Relaxed structures from a DFT study of an O vacancy near the interface of amorphous HfO2 on amorphous InGaZn4O7

They can include metastable forms and reference structures, such as a clean host or a free molecule. Learned potentials proposed many of the starting structures, and made any amorphous part.

A periodic cell (Ga11Hf40In11O156Zn44, charge +1, net moment 1 μB), relaxed in HSE06:
262
Lattice="11 0 0 0 11 0 0 0 26.5684" pbc="T T T"
O 4.425 8.611 0.062
O 10.955 7.121 0.539
O 2.972 6.472 0.609
In 1.479 2.546 0.844
O 6.782 8.986 0.902
O 9.723 9.505 0.885
Zn 0.143 10.823 1.039
Zn 7.333 7.116 1.098
O 6.162 5.559 1.298
Zn 2.88 8.392 1.343
O 1.898 10.008 1.304
Zn 5.883 1.813 1.442
O 1.299 4.506 1.457
O 5.163 10.993 1.483
In 7.989 10.527 1.56
Zn 4.403 6.008 1.948
O 10.854 1.61 2
Zn 3.317 0.088 2.132
O 7.801 1.456 2.248
Zn 10.162 7.913 2.188
O 2.609 1.879 2.472
Zn 5.54 9.195 2.477
O 5.344 3.266 2.574
Ga 9.282 2.38 2.746
O 8.859 4.137 2.684
Zn 6.88 4.38 2.707
O 8.412 7.25 2.779
O 4.234 7.843 2.8
Zn 1.455 5.198 3.218
O 3.436 5.473 3.621
O 7.038 9.983 3.571
Zn 0.96 1.865 3.713
O 0.083 6.516 3.663
In 3.707 3.231 3.754
O 10.245 9.176 3.931
O 3.963 10.569 3.987
In 9.002 5.707 4.129
Zn 5.752 0.215 4.431
O 1.698 3.552 4.431
Zn 8.177 8.655 4.392
O 9.927 1.887 4.48
Ga 3.665 7.144 4.5
O 7.041 4.891 4.626
O 2.177 8.356 4.597
Zn 10.089 10.952 4.712
Ga 0.385 7.948 4.789
O 4.988 2.078 5.045
O 1.257 0.321 5.084
Ga 2.714 10.051 5.17
Zn 6.327 3.381 5.516
O 8.222 7.203 5.67
O 5.015 7.43 5.704
Zn 0.972 4.665 5.929
O 9.975 4.954 5.867
Zn 9.507 3.052 6.085
Zn 6.471 6.156 6.09
O 8.865 10.479 6.134
O 2.244 6.045 6.387
O 5.975 10.861 6.432
Ga 1.157 1.343 6.645
O 0.021 7.934 6.583
Zn 4.643 1.337 6.792
O 7.719 2.445 6.766
Zn 5.299 8.995 6.821
O 0.388 2.961 6.928
O 5.312 4.529 6.911
O 3.279 9.564 6.891
Ga 7.644 0.544 6.979
In 9.392 6.558 7.325
Zn 10.115 9.56 7.324
O 2.82 1.167 7.423
Zn 3.647 5.295 7.48
Zn 1.881 7.584 7.608
O 0.162 0.218 7.723
O 7.559 5.583 8.043
O 5.197 2.055 8.549
In 6.547 3.704 8.452
O 6.253 8.373 8.504
Ga 2.597 10.463 8.457
Zn 0.563 3.874 8.713
O 10.625 5.578 8.743
O 9.329 8.406 8.735
O 7.665 0.295 8.802
O 2.529 4.133 8.938
O 3.445 6.891 8.898
O 1.481 9.036 8.896
Zn 3.277 2.361 9.19
Ga 0.178 0.904 9.433
Zn 5.711 0.532 9.603
Zn 4.51 8.371 9.557
In 6.655 6.521 9.687
O 4.127 10.284 9.654
O 1.984 0.794 9.828
O 10.598 2.564 9.803
In 7.672 9.382 9.83
O 5.301 4.935 10.099
In 10.862 8.883 10.221
In 3.234 5.489 10.44
O 10.118 10.822 10.414
Zn 8.171 1.379 10.498
O 7.302 3.139 10.463
Ga 10.217 5.895 10.473
O 8.369 6.126 10.917
O 5.86 8.104 11.047
O 3.978 2.138 11.108
O 0.446 7.118 11.106
O 6.809 10.978 11.145
Zn 5.518 3.38 11.392
In 3.235 0.068 11.468
O 8.876 8.845 11.496
Zn 8.37 4.271 11.668
O 10.372 4.525 11.714
Zn 10.713 2.589 11.755
O 1.679 9.793 12
O 2.203 4.646 12.13
Zn 2.005 7.916 12.148
O 3.657 6.814 12.151
Zn 9.389 10.582 12.244
O 9.069 1.562 12.331
Zn 2.593 2.768 12.276
Zn 8.341 7.355 12.577
Ga 5.158 7.712 12.709
O 1.02 1.753 12.915
Zn 6.329 10.892 13.016
Zn 0.476 5.455 13.092
O 4.378 0.234 13.23
O 5.145 4.031 13.223
O 6.618 6.92 13.493
O 8.243 4.104 13.613
Zn 3.497 5.135 13.562
Zn 1.03 10.769 13.69
O 1.373 7.132 13.795
O 6.638 1.701 13.884
Ga 8.372 2.284 13.934
O 9.59 6.611 13.916
O 10.196 9.933 13.877
Zn 6.541 5.004 14.087
O 3.034 2.799 14.252
O 7.176 9.603 14.254
Zn 10.727 8.102 14.379
O 4.547 8.273 14.458
O 10.97 4.204 14.642
Hf 4.919 2.29 14.736
O 2.204 9.695 14.93
Zn 4.099 10.237 14.892
Hf 1.167 2.604 14.951
O 9.388 1.504 15.244
Hf 9.328 5.197 15.383
O 3.118 5.702 15.389
Hf 2.544 7.667 15.418
Hf 8.762 10.322 15.381
Hf 6.584 7.84 15.53
O 0.99 0.795 15.569
O 7.337 5.881 15.694
O 5.16 3.772 16.032
O 4.75 0.748 16.063
O 8.477 8.343 16.114
O 0.68 7.867 16.19
O 8.219 3.712 16.255
O 7.534 0.472 16.517
O 10.283 9.932 16.602
O 1.905 3.277 16.719
O 5.38 6.623 16.941
O 5.816 9.152 16.897
Hf 1.33 10.26 16.888
Hf 3.402 4.643 17.145
O 2.952 8.78 17.148
O 9.847 6.005 17.15
Hf 8.744 2.032 17.296
Hf 6.663 4.723 17.425
Hf 10.136 8.008 17.515
Hf 5.878 0.109 17.681
O 1.998 0.696 18.047
O 10.282 3.488 18.076
Hf 4.506 7.942 18.169
O 10.229 0.996 18.269
O 2.986 6.261 18.267
O 7.29 2.932 18.389
Hf 0.955 2.299 18.483
O 4.916 4.295 18.482
O 0.366 9.384 18.654
O 7.716 5.847 18.759
O 8.758 8.695 18.9
O 7.585 0.403 18.957
O 4.819 9.879 18.963
O 2.367 3.828 19.113
O 5.102 1.495 19.175
Hf 9.601 5.103 19.201
O 0.297 6.856 19.293
Hf 9.403 10.617 19.591
O 5.663 7.431 19.811
Hf 4.214 3.228 20.076
Hf 1.862 5.682 20.067
Hf 7.694 7.691 20.291
Hf 7.264 2.03 20.382
O 8.709 3.668 20.422
Hf 1.11 8.784 20.392
O 0.72 1.994 20.479
Hf 4.393 10.98 20.547
O 2.783 7.562 20.593
O 2.438 10.312 20.574
O 0.021 4.665 20.689
O 9.058 1.163 20.836
O 9.036 6.418 20.921
O 5.907 3.45 21.085
O 10.922 10.356 21.055
O 3.383 1.671 21.185
O 3.539 4.945 21.168
O 8.395 9.534 21.263
O 6.205 0.512 21.385
Hf 10.132 2.761 21.539
Hf 4.721 7.413 21.661
Hf 1.63 0.717 21.867
O 4.745 9.464 21.883
O 6.745 8.004 22.136
O 10.994 8.001 22.055
O 1.415 5.948 22.296
Hf 10.227 5.92 22.489
O 7.781 2.518 22.636
O 5.755 5.907 22.595
Hf 6.631 10.053 22.706
O 10.871 1.175 22.916
O 1.715 3.222 22.921
Hf 9.928 9.874 22.857
Hf 6.538 4.093 22.973
O 1.647 9.735 23.028
Hf 2.927 4.654 23.118
O 10.307 3.968 23.168
O 3.588 7.313 23.341
O 8.285 5.505 23.424
Hf 1.56 7.713 23.468
O 8.318 10.898 23.533
O 4.619 3.501 23.614
O 2.37 0.993 23.807
O 8.876 8.274 23.764
Hf 7.139 7.099 24.087
O 5.754 0.601 24.197
Hf 0.551 2.458 24.495
O 10.964 6.732 24.462
O 6.104 8.909 24.47
Hf 7.758 1.514 24.626
Hf 4.079 1.897 24.849
O 2.452 5.694 24.812
O 10.795 9.693 24.754
O 7.203 3.588 24.947
Zn 9.157 4.139 24.88
O 9.554 2.11 25.062
Hf 1.868 10.432 25.055
O 5.626 6.11 25.208
O 2.153 8.398 25.285
Hf 3.933 7.144 25.435
O 2.418 2.929 25.58
O 3.705 0.041 25.737
O 0.006 4.114 25.714
Hf 9.864 8.119 25.651
O 8.196 7.035 25.899
O 0.825 0.917 26.039
Hf 5.591 10.191 26.039
O 7.321 0.369 26.271
Zn 5.936 4.407 26.255
O 5.148 2.604 26.353
Hf 1.103 5.657 26.384

A periodic cell (Ga22Hf80In22O313Zn88, charge +2), relaxed in HSE06:
525
Lattice="11 11 0 -11 11 0 0 0 26.5684" pbc="T T T"
O -6.59 8.611 0.082
O 4.4 8.609 0.123
O -0.046 7.117 0.541
O -0.052 18.112 0.55
O 2.954 6.483 0.641
O 2.959 17.472 0.624
In 1.469 2.523 0.847
In 1.484 13.523 0.845
O -4.211 8.975 0.888
O 6.77 8.969 0.924
O -1.271 9.5 0.873
O -1.289 20.495 0.895
Zn 0.174 10.793 1.044
Zn 0.143 21.8 1.044
Zn -3.665 7.102 1.089
Zn -3.665 18.102 1.108
O -4.836 5.544 1.307
Zn -8.141 8.385 1.349
O -4.841 16.548 1.312
Zn 2.865 8.377 1.417
O -9.13 9.984 1.412
Zn -5.095 12.794 1.417
Zn 5.879 12.798 1.444
O 1.295 4.483 1.46
O 1.87 9.972 1.502
In -3.002 10.515 1.548
O -5.84 10.982 1.489
O 5.156 10.979 1.513
O 1.302 15.486 1.465
In 7.978 10.513 1.569
Zn 4.404 17.006 1.939
O -0.145 1.59 2.02
Zn 4.413 6.033 1.967
O -0.129 12.595 2.007
Zn -7.683 11.073 2.142
Zn -0.832 7.916 2.175
Zn 3.321 11.075 2.184
Zn -0.834 18.914 2.191
O -3.176 12.434 2.266
O 7.803 12.438 2.271
Zn -5.454 9.183 2.455
Zn 5.533 9.163 2.502
O -8.386 12.868 2.47
O 2.624 12.88 2.482
O -5.608 14.219 2.592
O 5.37 14.247 2.6
O -2.127 4.118 2.693
Zn -4.103 4.372 2.706
Ga -1.698 13.369 2.744
O -2.12 15.125 2.689
Zn -4.1 15.368 2.7
Ga -1.713 2.358 2.762
O -2.577 7.237 2.772
O -6.758 7.837 2.796
O -2.576 18.237 2.792
O 4.232 7.819 2.876
Zn 1.469 5.183 3.207
Zn 1.468 16.184 3.22
O 3.45 5.434 3.617
O -3.961 9.968 3.559
O 7.045 9.961 3.588
O 3.446 16.466 3.625
Zn 0.971 1.847 3.717
O 0.101 6.506 3.665
Zn 0.98 12.856 3.716
In -7.279 14.218 3.725
O 0.099 17.5 3.682
In 3.723 14.221 3.759
O -0.757 9.167 3.926
O -0.747 20.165 3.947
O -7.032 10.565 3.996
O 3.978 10.582 4.038
In -1.972 5.697 4.118
In -1.977 16.694 4.133
O 1.71 3.534 4.424
Zn -2.814 8.645 4.373
Zn 8.194 8.64 4.402
Zn -5.242 11.227 4.395
O 1.721 14.541 4.449
O -1.071 1.871 4.503
Zn 5.774 11.19 4.452
O -1.047 12.886 4.485
Ga 3.684 18.146 4.481
O -3.931 4.879 4.634
Ga 3.625 7.074 4.584
O 2.179 8.354 4.609
O -3.938 15.884 4.622
O 2.19 19.342 4.622
Zn -0.891 10.95 4.693
Zn 10.101 10.937 4.739
Ga 0.391 7.949 4.779
Ga 0.395 18.939 4.801
O -6.016 13.084 5.045
O -9.735 11.316 5.101
O 1.266 11.308 5.093
O 5.01 13.069 5.062
Ga -8.278 10.046 5.176
Ga 2.722 10.035 5.188
Zn -4.668 14.375 5.497
Zn 6.344 14.372 5.506
O -2.746 7.194 5.657
O -5.968 7.411 5.683
O 5.014 7.402 5.745
O -2.761 18.191 5.686
Zn 1.016 4.674 5.902
O -0.99 4.95 5.858
Zn 0.984 15.654 5.938
O -1.01 15.945 5.879
Zn -1.468 3.05 6.095
Zn -4.504 6.153 6.078
O -2.123 10.484 6.108
Zn -1.471 14.045 6.087
Zn -4.507 17.152 6.075
O 8.884 10.456 6.162
O 2.326 6.074 6.275
O -5.012 10.879 6.388
O 2.237 17.027 6.428
O 5.981 10.83 6.455
O 0.058 7.939 6.582
O 0.025 18.933 6.594
Ga 1.172 1.348 6.657
Zn -5.677 9.012 6.75
Ga 1.173 12.331 6.651
Zn -6.356 12.333 6.784
Zn 4.659 12.313 6.796
O -3.264 13.45 6.752
O 7.733 13.426 6.782
O 0.425 2.981 6.92
Zn 5.297 8.952 6.885
O 3.262 9.515 6.917
O -7.691 9.58 6.887
Ga -3.35 11.546 6.95
O 0.414 13.953 6.946
O -5.653 15.53 6.904
O 5.327 15.511 6.917
Ga 7.654 11.513 6.996
In -1.568 6.555 7.301
Zn -0.883 9.565 7.299
In -1.583 17.562 7.337
O 2.84 12.134 7.417
O -8.17 12.176 7.441
Zn -0.854 20.564 7.383
Zn 3.692 5.33 7.46
Zn 3.667 16.291 7.485
Zn 1.969 7.647 7.56
Zn 1.874 18.572 7.63
O 0.147 0.258 7.734
O 0.158 11.223 7.724
O -3.396 5.527 7.994
O -3.408 16.575 8.05
O -4.699 8.351 8.352
In -4.434 14.709 8.443
In 6.56 14.657 8.438
O 6.242 8.366 8.548
Ga -8.364 10.463 8.474
Ga 2.62 10.454 8.486
O -5.778 13.071 8.519
O 5.206 13.02 8.561
Zn 0.612 3.89 8.702
O -0.347 5.583 8.724
O -1.689 8.399 8.692
Zn 0.593 14.888 8.727
O -0.351 16.586 8.749
O 3.483 6.883 8.8
O -3.331 11.286 8.759
O 7.659 11.269 8.812
O -1.642 19.403 8.785
O 2.57 4.154 8.926
O 1.485 9.046 8.918
O 3.482 17.901 8.879
O 1.469 20.059 8.868
O 2.558 15.146 8.961
Zn -7.713 13.362 9.215
Zn 3.3 13.372 9.204
Ga 0.196 11.925 9.429
Ga 0.231 0.915 9.455
Zn -6.4 8.377 9.456
In -4.287 6.463 9.606
O -6.825 10.272 9.61
Zn 5.721 11.494 9.623
Zn -5.29 11.572 9.611
Zn 4.497 8.317 9.731
O 4.13 10.256 9.704
In -4.295 17.536 9.674
O -0.328 2.589 9.803
In -3.372 9.364 9.782
O 2.004 11.819 9.812
O -0.379 13.583 9.81
In 7.71 9.369 9.891
O -8.973 11.761 9.858
O 5.324 15.906 10.053
O -5.665 15.983 10.116
In -0.188 8.907 10.175
In -0.071 19.936 10.304
In 3.265 5.539 10.419
O -0.899 10.855 10.376
O 10.104 10.871 10.404
Zn -2.792 12.377 10.443
O 7.336 14.131 10.436
O -3.675 14.151 10.426
In 3.278 16.535 10.445
Ga -0.753 5.911 10.453
Zn 8.207 12.359 10.498
Ga -0.745 16.93 10.481
O -4.969 7.989 10.847
O -2.594 6.104 10.875
O -2.593 17.142 10.911
O 0.43 7.167 11.069
O 6.126 8.121 11.077
O -4.142 10.999 11.094
O -6.969 13.13 11.062
O 3.994 13.151 11.118
O 0.515 18.121 11.091
O 6.845 10.988 11.155
O -2.129 8.866 11.445
Zn -5.469 14.384 11.383
Zn 5.546 14.385 11.383
In -7.677 10.992 11.538
In 3.202 11.102 11.487
O -2.029 19.866 11.538
Zn -2.572 4.264 11.639
O 3.69 7.352 11.609
Zn -0.237 2.623 11.75
O -0.55 4.559 11.702
Zn -2.608 15.287 11.652
O -0.601 15.552 11.719
Zn -0.291 13.613 11.774
O -9.402 9.81 11.956
O 1.587 9.918 12.013
Zn 1.948 8.043 12.082
O 2.269 15.7 12.126
O 3.72 17.898 12.115
O 2.397 4.73 12.157
Zn -1.6 10.596 12.215
Zn 2.045 18.963 12.202
Zn 9.457 10.625 12.274
O -1.947 12.573 12.294
O 9.097 12.606 12.322
Zn 2.636 13.826 12.302
Zn -8.283 13.706 12.404
Zn -2.693 7.381 12.526
Ga 5.169 7.758 12.649
Ga -5.817 7.956 12.566
O -6.303 9.726 12.6
Zn -2.686 18.381 12.581
Zn -4.648 10.783 12.949
O 1.04 12.817 12.912
O 1.012 1.859 12.969
Zn 6.362 10.901 13.021
Zn 0.559 5.471 13.071
Zn 0.506 16.477 13.099
O 4.413 11.158 13.173
O -5.866 14.988 13.217
O 5.15 15.071 13.198
O -4.443 7.044 13.418
O 6.564 6.892 13.478
O -7.286 11.91 13.47
Zn 3.56 16.284 13.534
O -2.767 4.147 13.57
O -2.805 15.066 13.577
O 1.421 7.165 13.711
Zn -9.914 10.834 13.709
Zn 0.98 10.845 13.72
Zn 3.475 4.949 13.81
O -4.481 12.601 13.81
O 1.402 18.122 13.808
O -1.442 6.661 13.863
O -0.832 9.951 13.859
O 6.665 12.721 13.861
Ga -2.747 13.238 13.872
Ga 8.391 13.332 13.924
O -1.422 17.635 13.915
O -0.78 20.97 13.913
Zn -4.459 5.119 13.972
Zn -4.496 15.97 14.1
O 7.187 9.588 14.234
Zn -0.277 8.118 14.316
O -3.853 9.59 14.302
O 3.078 13.75 14.257
O 2.902 3.138 14.428
O 4.502 8.266 14.375
Zn -0.238 19.115 14.378
O -0.056 4.301 14.634
Zn -6.936 10.221 14.613
O -0.026 15.22 14.633
O -6.485 8.165 14.748
Hf -6.221 13.185 14.705
Hf 4.965 13.342 14.748
O -8.807 9.653 14.906
O 2.202 9.785 14.943
Zn 4.112 10.264 14.879
Hf 1.055 2.646 15.001
Hf 1.211 13.657 14.965
O -1.547 1.602 15.233
O -1.73 12.477 15.187
Hf -1.705 5.279 15.357
Hf 2.526 7.73 15.375
Hf -2.269 10.312 15.384
Hf 8.767 10.312 15.391
Hf -1.686 16.203 15.366
O 3.094 16.669 15.384
O 3.103 5.796 15.493
Hf 6.575 7.835 15.512
Hf -4.495 7.853 15.536
Hf 2.587 18.667 15.466
O -3.723 5.914 15.632
O -9.965 11.792 15.573
O 0.91 11.867 15.584
O -3.677 16.873 15.666
O -6.239 11.661 16.044
O 4.769 11.778 16.033
O -5.929 14.776 16.033
O 5.168 14.797 16.041
O 0.645 7.881 16.111
O -2.522 8.335 16.119
O -2.542 19.354 16.115
O -2.787 3.776 16.24
O -2.804 14.717 16.226
O 0.661 18.912 16.199
O 7.557 11.51 16.49
O -0.724 9.963 16.592
O -3.468 11.432 16.573
O -0.743 20.961 16.642
O 1.919 14.299 16.741
O 1.793 3.297 16.798
O 5.77 9.18 16.827
O 5.417 6.645 16.948
Hf -9.671 10.252 16.884
Hf 1.309 10.294 16.884
O -5.651 6.549 17.02
O -5.117 9.086 17.036
O -1.169 6.025 17.145
O 2.925 8.762 17.137
O -1.172 17.009 17.128
Hf 3.357 4.61 17.172
O -8.084 8.779 17.21
Hf -2.269 13.036 17.237
Hf 3.409 15.667 17.155
Hf 8.755 13.089 17.262
Hf -4.363 4.751 17.409
Hf -4.381 15.688 17.389
Hf -0.891 8.031 17.47
Hf -0.865 19.002 17.521
Hf -5.152 11.069 17.692
Hf 5.882 11.108 17.66
O 1.974 11.723 18.043
O -0.73 14.498 18.035
O -0.749 3.507 18.087
O -9.05 11.691 18.08
Hf -6.514 7.939 18.204
Hf 4.489 7.926 18.156
O -0.816 1.022 18.288
O 3.016 6.243 18.334
O -0.82 12.007 18.281
O -3.746 13.864 18.338
O 7.261 13.901 18.348
O 2.947 17.256 18.283
Hf 0.915 2.293 18.523
Hf 0.922 13.318 18.494
O -6.108 15.274 18.494
O 4.905 15.269 18.497
O 0.382 9.366 18.615
O -3.312 16.787 18.73
O 0.337 20.385 18.675
O -3.298 5.851 18.76
O -2.22 8.669 18.92
O 4.811 9.871 18.935
O -2.267 19.673 18.902
O -6.256 9.881 18.991
O -3.487 11.313 19.019
O 7.535 11.333 18.958
O 2.345 3.815 19.169
Hf -1.418 5.112 19.209
O -5.908 12.488 19.212
O 5.098 12.485 19.176
O 2.331 14.824 19.152
Hf -1.436 16.092 19.183
O 0.307 6.843 19.326
O 0.265 17.841 19.287
Hf -1.639 10.611 19.583
Hf 9.378 10.601 19.574
O -5.357 7.419 19.837
O 5.646 7.433 19.816
Hf 1.855 5.673 20.1
Hf -6.8 14.227 20.097
Hf 4.187 14.225 20.082
Hf 1.83 16.679 20.079
Hf -3.324 7.682 20.293
Hf 7.671 7.7 20.309
Hf -3.775 12.993 20.348
Hf 7.22 13.001 20.33
O -2.341 3.652 20.396
Hf 1.08 8.761 20.372
O -2.319 14.623 20.371
Hf 1.091 19.793 20.406
O 0.649 2.006 20.523
O 2.412 10.302 20.536
Hf 4.369 10.96 20.525
O 0.661 12.993 20.487
O 2.75 7.56 20.643
O -8.592 10.32 20.595
Hf -6.635 10.981 20.575
O 2.759 18.562 20.603
O -0.033 4.668 20.731
O -0.031 15.668 20.709
O 8.998 12.133 20.827
O -1.996 6.406 20.935
O -1.991 12.126 20.853
O -2.011 17.395 20.918
O -0.108 10.334 21.037
O -5.093 14.428 21.099
O 5.889 14.414 21.098
O -0.114 21.354 21.064
O 3.559 4.965 21.195
O -7.658 12.676 21.19
O 3.348 12.653 21.157
O 3.539 15.96 21.171
O -2.637 9.515 21.279
O 8.37 9.516 21.269
O -4.829 11.518 21.431
O 6.169 11.509 21.395
Hf -0.973 2.742 21.572
Hf -0.944 13.737 21.557
Hf -6.297 7.396 21.674
Hf 4.701 7.389 21.664
Hf 1.601 11.702 21.83
O -6.275 9.447 21.899
O 4.713 9.45 21.874
Hf -9.414 11.729 21.862
O -0.03 7.982 22.058
O -0.039 18.984 22.059
O -4.276 7.98 22.15
O 6.714 8.004 22.158
O 1.407 5.93 22.315
O 1.399 16.942 22.3
Hf -0.775 5.897 22.48
Hf -0.787 16.898 22.468
O -5.265 5.884 22.625
O 5.759 5.894 22.618
O -3.169 13.531 22.646
O 7.833 13.526 22.646
Hf -4.387 10.034 22.713
Hf 6.583 10.055 22.722
Hf -1.099 9.857 22.842
O -0.161 1.162 22.944
O -0.137 12.157 22.922
O 1.726 14.245 22.948
Hf -1.106 20.863 22.859
O 1.728 3.236 22.962
O -9.386 9.719 23.02
O 1.639 9.726 22.988
Hf -4.458 15.078 22.972
Hf 6.539 15.072 22.964
Hf 2.944 4.664 23.145
Hf 2.942 15.671 23.127
O -0.702 3.947 23.195
O -0.701 14.949 23.178
O 3.561 18.285 23.35
O -2.728 5.487 23.427
O 3.578 7.278 23.352
O -2.721 16.497 23.434
Hf 1.551 7.708 23.451
O -2.7 10.884 23.547
O 8.284 10.887 23.541
Hf 1.532 18.702 23.471
O -6.377 14.488 23.626
O 4.616 14.486 23.622
O -2.149 8.265 23.774
O -8.64 11.985 23.795
O 2.38 11.991 23.768
O -2.157 19.271 23.783
Hf -3.877 7.078 24.092
Hf -3.886 18.087 24.093
O -5.262 11.592 24.223
O 5.734 11.592 24.209
Hf 0.537 2.465 24.499
O -0.032 6.726 24.468
O -4.92 8.893 24.482
O 6.053 8.893 24.495
Hf 0.547 13.462 24.487
O -0.05 17.721 24.473
Hf -3.241 12.506 24.632
Hf 7.753 12.501 24.645
O -0.204 9.669 24.727
Hf 4.069 12.886 24.849
O 2.445 16.682 24.836
O -0.225 20.678 24.755
Zn -1.862 4.134 24.891
O 2.46 5.684 24.85
Hf -6.937 12.887 24.853
O 7.181 14.571 24.948
Zn -1.853 15.134 24.883
Hf -9.157 10.429 25.022
Hf 1.853 10.435 24.985
O -3.809 14.576 24.955
O -1.463 2.101 25.098
O -1.449 13.098 25.077
O -5.392 6.112 25.236
O 5.603 6.114 25.234
O 2.163 8.419 25.262
O 2.145 19.403 25.284
Hf -7.084 7.148 25.444
Hf 3.915 7.159 25.46
O 2.401 2.91 25.591
Hf -1.14 8.102 25.638
O 2.405 13.905 25.586
O -0.011 4.108 25.732
O -7.324 11.027 25.744
O 3.675 11.025 25.743
O -0.004 15.103 25.726
Hf -1.152 19.101 25.651
O -2.799 7.002 25.899
O -2.817 18.015 25.909
O 0.815 0.895 26.048
Hf -5.427 10.188 26.038
O 0.832 11.883 26.037
Hf 5.561 10.178 26.065
O -3.701 11.384 26.29
O 7.293 11.363 26.291
Zn -5.086 15.404 26.253
Zn 5.916 15.396 26.252
Hf 1.095 5.644 26.395
O -5.879 13.604 26.364
O 5.125 13.594 26.369
Hf 1.09 16.642 26.394
